Relaxed point defects in CdTeO4 (Pbcn)

Each is one defect in a periodic cell, named by the atoms that it adds and removes. Nearby atoms may have rearranged, and its site needn't be the most stable one. Unless it was free, the lattice is the bulk crystal's, which may come from another functional.

One O vacancy (Cd16O63Te16), relaxed in r2SCAN:
95
Lattice="-10.052 0 0 15.0781 0 10.0206 0 12.5739 0" pbc="T T T"
O -8.885 11.914 0.294
O -3.947 12.039 0.343
O -8.585 5.681 0.377
O -3.559 5.759 0.369
O -8.661 8.457 0.538
O -3.649 8.547 0.548
O -3.873 2.223 0.556
Te -5.01 0.929 1.242
Te 0.188 1.056 1.233
Cd -4.999 4.142 1.243
Cd -7.506 10.413 1.24
Te -7.524 7.19 1.251
Te -2.527 7.265 1.256
Cd -2.421 10.516 1.262
Cd -0.096 4.276 1.382
O -6.193 2.202 1.904
O -6.389 8.479 1.944
O -1.036 2.314 1.97
O -1.383 8.54 1.96
O -6.453 5.726 2.146
O -6.039 12.024 2.147
O -0.923 12.145 2.103
O -1.461 5.82 2.181
O -3.938 0.594 2.849
O 1.193 0.538 2.935
O 1.465 6.821 2.858
O -3.581 6.881 2.87
O 1.431 4.055 3.021
O 1.175 10.346 3.047
O -3.838 10.392 3.041
O -3.628 4.107 3.052
Cd -2.445 2.168 3.743
Te 2.541 5.358 3.749
Te 0.083 11.688 3.719
Cd 2.596 2.129 3.809
Te -2.523 5.405 3.773
Cd 0.009 8.462 3.757
Cd 5.038 8.461 3.77
Te 5.085 11.675 3.753
O -1.349 4.135 4.438
O -1.103 10.426 4.407
O 3.68 4.081 4.454
O 3.952 10.385 4.458
O -0.971 0.595 4.633
O 4.035 0.562 4.666
O 3.585 6.836 4.65
O -1.462 6.868 4.677
O 1.476 5.714 5.356
O 6.474 5.737 5.383
O 1.106 11.993 5.386
O 6.158 12.04 5.353
O 1.235 2.215 5.588
O 6.22 2.221 5.564
O 1.392 8.486 5.559
O 6.415 8.493 5.589
Te 0.088 0.916 6.234
Cd 7.587 10.436 6.243
Te 5.096 0.924 6.277
Cd 5.041 4.135 6.273
Cd 0.056 4.152 6.253
Te 2.524 7.2 6.259
Te 7.54 7.203 6.292
Cd 2.578 10.433 6.276
O 9.003 2.237 6.875
O 3.665 8.484 6.948
O 3.953 2.213 6.969
O 8.68 8.481 6.994
O 9.027 12.056 7.148
O 3.587 5.73 7.169
O 8.587 5.695 7.169
O 4.044 12.035 7.156
O 6.161 0.582 7.883
O 11.147 0.573 7.877
O 6.473 6.798 7.89
O 11.517 6.835 7.868
O 6.152 10.35 7.994
O 11.213 10.377 8.046
O 6.408 4.011 8.112
O 11.469 4.074 8.1
Cd 7.671 2.121 8.585
Cd 5.042 8.446 8.75
Cd 12.638 2.125 8.795
Te 7.539 5.33 8.783
Te 12.589 5.379 8.788
Cd 10.073 8.442 8.771
Te 5.078 11.643 8.793
Te 10.084 11.663 8.75
O 8.951 10.376 9.447
O 13.958 10.355 9.447
O 8.666 4.023 9.475
O 13.737 4.107 9.509
O 9.012 0.574 9.646
O 14.099 0.546 9.651
O 8.607 6.798 9.665
O 13.626 6.871 9.678
